Relaxed structures from a DFT study of EtI adsorbed on amorphous Al2O3 with 7.2 OH per nm²

They can include metastable forms and reference structures, such as a clean host or a free molecule. Learned potentials proposed many of the starting structures, and made any amorphous part.

A slab (Al36C2H19IO61), relaxed in r2SCAN+rVV10 with the first 52 atoms held:
119
Lattice="10.3634 0 0 -0.0736 10.699 0 0 0 33" pbc="T T F"
H 0.559 4.656 5
H 9.607 0.713 5.199
H 5.632 10.403 5.731
O 0.467 5.129 5.829
O 9.748 10.666 5.761
H 9.216 6.821 6.071
O 5.081 10.394 6.52
H 5.85 3.325 6.611
H 1.074 0.032 6.696
O 8.667 6.339 6.703
O 9.895 2.857 6.856
O 7.309 9.059 6.923
O 7.394 1.112 7.008
O 5.21 2.731 7.013
O 2.407 3.369 7.13
Al 9.449 4.684 7.081
Al 1.776 5.05 7.104
O 2.843 6.349 7.106
Al 8.641 10.293 7.097
O 1.708 0.529 7.281
Al 1.059 2.227 7.485
Al 5.694 1.061 7.626
O 7.882 4.029 7.639
O 9.609 8.793 7.656
Al 5.698 9.097 7.78
Al 8.473 2.212 7.85
Al 8.071 7.673 7.858
O 3.776 9.044 8.201
Al 3.864 3.176 8.336
O 0.419 4.942 8.326
O 9.387 0.712 8.424
Al 3.141 7.388 8.432
O 4.031 1.361 8.509
O 6.329 7.542 8.528
Al 2.936 10.63 8.5
O 5.972 10.427 8.972
Al 6.879 4.149 9.114
O 0.801 2.328 9.245
O 5.134 4.168 9.174
Al 10.305 8.272 9.16
O 1.593 7.613 9.329
O 9.011 7.104 9.36
O 7.605 2.534 9.503
O 2.728 4.054 9.619
Al 0.226 0.58 9.739
O 4.096 6.629 9.674
Al 0.954 4.024 9.782
O 1.936 10.629 9.955
O 7.274 5.504 10.122
Al 5.875 6.843 10.183
O 9.971 9.604 10.252
Al 4.009 4.947 10.604
Al 5.889 10.129 10.648
Al 8.892 5.935 10.7
O 10.05 4.545 10.948
Al 8.022 1.817 11.085
Al 1.985 7.265 11.082
O 9.748 1.323 11.216
O 6.367 8.448 11.19
O 4.389 10.528 11.521
O 6.903 0.555 11.568
O 2.475 5.648 11.566
O 5.232 5.969 11.621
O 0.261 7.415 11.658
Al 2.548 10.385 11.686
O 4.53 3.559 11.756
Al 10.088 9.117 11.896
O 2.732 8.527 12.067
O 7.652 3.124 12.188
O 2.311 1.412 12.332
O 8.603 5.92 12.511
O 0.877 10.214 12.529
Al 0.4 1.193 12.717
Al 3.497 2.585 12.806
Al 6.021 3.321 12.783
Al 9.653 4.348 12.803
Al 7.057 8.498 12.87
O 8.808 8.607 12.956
Al 5.319 0.214 13.079
O 0.294 2.909 13.321
Al 2.257 5.35 13.306
Al 5.124 6.132 13.324
O 5.064 1.906 13.497
O 0.537 5.498 13.529
Al 9.95 7.028 13.456
H 1.226 3.244 13.644
O 2.629 3.733 13.774
O 6.483 7.138 13.807
O 6.617 9.984 13.778
O 6.042 4.705 13.918
O 3.488 6.556 13.883
Al 2.833 8.32 13.941
O 3.884 9.956 13.944
O 9.432 0.904 13.96
Al 7.637 5.624 14.098
O 0.971 8.031 14.166
O 8.652 4.135 14.356
Al 8.035 10.653 14.655
Al 9.158 2.504 14.866
O 8.849 6.737 14.944
H 3.922 10.008 14.92
H 0.873 8.268 15.098
O 7.596 1.567 15.324
H 8.562 7.588 15.34
H 2.967 1.723 15.56
O 2.931 8.568 15.711
O 8.45 9.407 15.793
H 6.864 1.753 15.925
O 10.195 2.497 16.245
H 4.056 3.845 16.33
H 3.136 7.834 16.287
H 2.305 3.942 16.507
C 3.037 1.965 16.617
H 8.959 9.644 16.569
H 10.286 3.308 16.745
C 3.203 3.438 16.874
H 2.202 1.518 17.147
I 4.775 0.836 17.304
H 3.321 3.649 17.937

A slab (Al36C2H19IO61), relaxed in r2SCAN+rVV10 with the first 52 atoms held:
119
Lattice="10.3634 0 0 -0.0736 10.699 0 0 0 33" pbc="T T F"
H 0.559 4.656 5
H 9.607 0.713 5.199
H 5.632 10.403 5.731
O 0.467 5.129 5.829
O 9.748 10.666 5.761
H 9.216 6.821 6.071
O 5.081 10.394 6.52
H 5.85 3.325 6.611
H 1.074 0.032 6.696
O 8.667 6.339 6.703
O 9.895 2.857 6.856
O 7.309 9.059 6.923
O 7.394 1.112 7.008
O 5.21 2.731 7.013
O 2.407 3.369 7.13
Al 9.449 4.684 7.081
Al 1.776 5.05 7.104
O 2.843 6.349 7.106
Al 8.641 10.293 7.097
O 1.708 0.529 7.281
Al 1.059 2.227 7.485
Al 5.694 1.061 7.626
O 7.882 4.029 7.639
O 9.609 8.793 7.656
Al 5.698 9.097 7.78
Al 8.473 2.212 7.85
Al 8.071 7.673 7.858
O 3.776 9.044 8.201
Al 3.864 3.176 8.336
O 0.419 4.942 8.326
O 9.387 0.712 8.424
Al 3.141 7.388 8.432
O 4.031 1.361 8.509
O 6.329 7.542 8.528
Al 2.936 10.63 8.5
O 5.972 10.427 8.972
Al 6.879 4.149 9.114
O 0.801 2.328 9.245
O 5.134 4.168 9.174
Al 10.305 8.272 9.16
O 1.593 7.613 9.329
O 9.011 7.104 9.36
O 7.605 2.534 9.503
O 2.728 4.054 9.619
Al 0.226 0.58 9.739
O 4.096 6.629 9.674
Al 0.954 4.024 9.782
O 1.936 10.629 9.955
O 7.274 5.504 10.122
Al 5.875 6.843 10.183
O 9.971 9.604 10.252
Al 4.009 4.947 10.604
Al 5.892 10.117 10.642
Al 8.889 5.941 10.714
O 10.051 4.548 10.954
Al 8.019 1.817 11.087
Al 1.985 7.265 11.081
O 9.746 1.326 11.21
O 6.377 8.446 11.203
O 4.392 10.529 11.499
O 6.886 0.556 11.579
O 2.477 5.647 11.564
O 5.232 5.974 11.618
O 0.257 7.413 11.651
Al 2.556 10.393 11.688
O 4.519 3.56 11.755
Al 10.097 9.119 11.897
O 2.729 8.531 12.064
O 7.649 3.123 12.182
O 2.312 1.424 12.325
O 8.6 5.926 12.533
O 0.879 10.224 12.536
Al 0.401 1.206 12.708
Al 3.502 2.584 12.823
Al 6.02 3.337 12.767
Al 9.648 4.361 12.811
Al 7.066 8.493 12.888
Al 5.361 0.234 13.036
O 8.817 8.627 12.967
O 0.302 2.917 13.335
Al 2.27 5.348 13.303
Al 5.134 6.143 13.319
Al 9.952 7.026 13.449
O 5.081 1.911 13.493
O 0.553 5.508 13.529
H 1.237 3.251 13.647
O 2.64 3.737 13.796
O 6.48 7.147 13.84
O 6.631 9.992 13.793
O 9.411 0.923 13.927
O 6.032 4.708 13.897
O 3.489 6.568 13.874
Al 2.841 8.336 13.938
O 3.9 9.978 13.903
Al 7.627 5.618 14.206
O 0.969 8.051 14.168
O 8.66 4.125 14.358
Al 8.062 10.645 14.654
Al 9.182 2.507 14.877
O 8.897 6.752 14.939
H 0.694 8.591 14.919
H 3.877 10.101 14.867
O 7.643 1.542 15.397
H 8.625 7.583 15.376
O 3.034 8.625 15.691
O 8.565 9.413 15.776
H 4.012 4.365 15.921
H 6.991 1.799 16.049
O 10.148 2.49 16.298
H 4.786 6.763 16.324
H 2.614 8.033 16.313
H 0.41 3.193 16.464
H 8.886 9.68 16.639
H 2.791 5.31 16.765
C 3.798 4.888 16.853
C 4.769 6.01 17.11
I 6.824 5.293 17.21
H 3.791 4.165 17.669
H 4.627 6.499 18.07

A slab (Al36C2H19IO61), relaxed in r2SCAN+rVV10 with the first 52 atoms held:
119
Lattice="10.3634 0 0 -0.0736 10.699 0 0 0 33" pbc="T T F"
H 0.559 4.656 5
H 9.607 0.713 5.199
H 5.632 10.403 5.731
O 0.467 5.129 5.829
O 9.748 10.666 5.761
H 9.216 6.821 6.071
O 5.081 10.394 6.52
H 5.85 3.325 6.611
H 1.074 0.032 6.696
O 8.667 6.339 6.703
O 9.895 2.857 6.856
O 7.309 9.059 6.923
O 7.394 1.112 7.008
O 5.21 2.731 7.013
O 2.407 3.369 7.13
Al 9.449 4.684 7.081
Al 1.776 5.05 7.104
O 2.843 6.349 7.106
Al 8.641 10.293 7.097
O 1.708 0.529 7.281
Al 1.059 2.227 7.485
Al 5.694 1.061 7.626
O 7.882 4.029 7.639
O 9.609 8.793 7.656
Al 5.698 9.097 7.78
Al 8.473 2.212 7.85
Al 8.071 7.673 7.858
O 3.776 9.044 8.201
Al 3.864 3.176 8.336
O 0.419 4.942 8.326
O 9.387 0.712 8.424
Al 3.141 7.388 8.432
O 4.031 1.361 8.509
O 6.329 7.542 8.528
Al 2.936 10.63 8.5
O 5.972 10.427 8.972
Al 6.879 4.149 9.114
O 0.801 2.328 9.245
O 5.134 4.168 9.174
Al 10.305 8.272 9.16
O 1.593 7.613 9.329
O 9.011 7.104 9.36
O 7.605 2.534 9.503
O 2.728 4.054 9.619
Al 0.226 0.58 9.739
O 4.096 6.629 9.674
Al 0.954 4.024 9.782
O 1.936 10.629 9.955
O 7.274 5.504 10.122
Al 5.875 6.843 10.183
O 9.971 9.604 10.252
Al 4.009 4.947 10.604
Al 5.888 10.126 10.645
Al 8.892 5.935 10.7
O 10.05 4.544 10.948
Al 8.019 1.817 11.086
Al 1.985 7.265 11.083
O 9.745 1.321 11.218
O 6.369 8.448 11.191
O 4.388 10.528 11.511
O 6.893 0.557 11.572
O 2.476 5.648 11.569
O 5.235 5.968 11.619
O 0.262 7.415 11.659
Al 2.55 10.385 11.69
O 4.528 3.56 11.755
Al 10.087 9.117 11.895
O 2.728 8.528 12.067
O 7.648 3.122 12.188
O 2.309 1.413 12.334
O 8.603 5.92 12.511
O 0.876 10.213 12.532
Al 0.398 1.191 12.72
Al 3.494 2.588 12.807
Al 6.018 3.324 12.783
Al 9.656 4.349 12.804
Al 7.059 8.5 12.871
O 8.808 8.606 12.954
Al 5.331 0.223 13.063
O 0.293 2.908 13.323
Al 2.26 5.357 13.313
Al 5.125 6.135 13.322
O 5.062 1.908 13.496
O 0.537 5.497 13.53
Al 9.952 7.029 13.455
H 1.224 3.245 13.645
O 2.63 3.738 13.777
O 6.483 7.141 13.81
O 6.617 9.986 13.779
O 6.042 4.708 13.918
O 3.495 6.567 13.879
Al 2.821 8.325 13.944
O 3.881 9.96 13.924
O 9.43 0.904 13.965
Al 7.638 5.625 14.097
O 0.969 8.026 14.173
O 8.652 4.136 14.355
Al 8.03 10.656 14.661
Al 9.157 2.507 14.867
O 8.849 6.739 14.943
H 3.842 10.105 14.887
H 0.927 8.127 15.136
O 7.593 1.573 15.325
H 8.559 7.59 15.335
H 2.916 1.709 15.569
O 2.808 8.547 15.72
O 8.423 9.41 15.805
H 6.864 1.76 15.929
O 10.194 2.505 16.247
H 4.08 3.797 16.327
H 3.521 8.257 16.287
H 2.338 3.942 16.533
H 9.021 9.622 16.524
C 3.015 1.944 16.626
H 10.297 3.324 16.731
C 3.226 3.41 16.885
H 2.181 1.514 17.171
I 4.742 0.77 17.273
H 3.367 3.616 17.946

A slab (Al36C2H19IO61), relaxed in r2SCAN+rVV10 with the first 52 atoms held:
119
Lattice="10.3634 0 0 -0.0736 10.699 0 0 0 33" pbc="T T F"
H 0.559 4.656 5
H 9.607 0.713 5.199
H 5.632 10.403 5.731
O 0.467 5.129 5.829
O 9.748 10.666 5.761
H 9.216 6.821 6.071
O 5.081 10.394 6.52
H 5.85 3.325 6.611
H 1.074 0.032 6.696
O 8.667 6.339 6.703
O 9.895 2.857 6.856
O 7.309 9.059 6.923
O 7.394 1.112 7.008
O 5.21 2.731 7.013
O 2.407 3.369 7.13
Al 9.449 4.684 7.081
Al 1.776 5.05 7.104
O 2.843 6.349 7.106
Al 8.641 10.293 7.097
O 1.708 0.529 7.281
Al 1.059 2.227 7.485
Al 5.694 1.061 7.626
O 7.882 4.029 7.639
O 9.609 8.793 7.656
Al 5.698 9.097 7.78
Al 8.473 2.212 7.85
Al 8.071 7.673 7.858
O 3.776 9.044 8.201
Al 3.864 3.176 8.336
O 0.419 4.942 8.326
O 9.387 0.712 8.424
Al 3.141 7.388 8.432
O 4.031 1.361 8.509
O 6.329 7.542 8.528
Al 2.936 10.63 8.5
O 5.972 10.427 8.972
Al 6.879 4.149 9.114
O 0.801 2.328 9.245
O 5.134 4.168 9.174
Al 10.305 8.272 9.16
O 1.593 7.613 9.329
O 9.011 7.104 9.36
O 7.605 2.534 9.503
O 2.728 4.054 9.619
Al 0.226 0.58 9.739
O 4.096 6.629 9.674
Al 0.954 4.024 9.782
O 1.936 10.629 9.955
O 7.274 5.504 10.122
Al 5.875 6.843 10.183
O 9.971 9.604 10.252
Al 4.009 4.947 10.604
Al 5.892 10.124 10.644
Al 8.887 5.938 10.713
O 10.05 4.549 10.952
Al 8.027 1.815 11.083
Al 1.989 7.265 11.082
O 9.751 1.321 11.217
O 6.374 8.449 11.196
O 4.392 10.534 11.506
O 6.894 0.559 11.575
O 2.478 5.647 11.569
O 5.233 5.97 11.613
O 4.524 3.552 11.746
O 0.269 7.423 11.667
Al 2.555 10.393 11.689
Al 10.093 9.125 11.897
O 2.739 8.53 12.059
O 7.667 3.122 12.184
O 2.312 1.424 12.329
O 8.605 5.927 12.532
O 0.883 10.218 12.535
Al 0.406 1.199 12.718
Al 3.501 2.589 12.822
Al 6.028 3.327 12.751
Al 9.643 4.357 12.81
Al 7.067 8.498 12.877
O 8.817 8.625 12.964
Al 5.344 0.231 13.052
O 0.296 2.913 13.335
Al 2.267 5.35 13.311
Al 5.143 6.136 13.314
O 5.08 1.915 13.494
O 0.546 5.496 13.532
Al 9.963 7.029 13.455
H 1.219 3.247 13.663
O 2.652 3.742 13.802
O 6.49 7.145 13.819
O 6.622 9.99 13.788
O 9.417 0.916 13.949
O 6.046 4.699 13.879
O 3.507 6.56 13.875
Al 2.852 8.322 13.926
O 3.882 9.982 13.91
Al 7.63 5.626 14.192
O 1.003 8.025 14.179
O 8.659 4.133 14.367
Al 8.046 10.648 14.659
Al 9.175 2.509 14.874
H 3.859 10.043 14.883
O 8.889 6.764 14.952
H 0.937 8.157 15.134
H 8.6 7.613 15.348
O 7.604 1.562 15.361
O 2.971 8.562 15.706
H 4.996 3.664 15.788
O 8.453 9.423 15.82
H 7.049 1.752 16.117
H 3.464 7.933 16.232
O 10.172 2.487 16.276
H 3.326 5.475 16.281
H 9.06 9.654 16.525
H 0.026 3.32 16.693
H 2.7 3.899 16.755
C 4.814 4.006 16.803
C 3.465 4.649 16.979
I 6.45 5.414 17.142
H 5.004 3.214 17.524
H 3.315 5.013 17.995
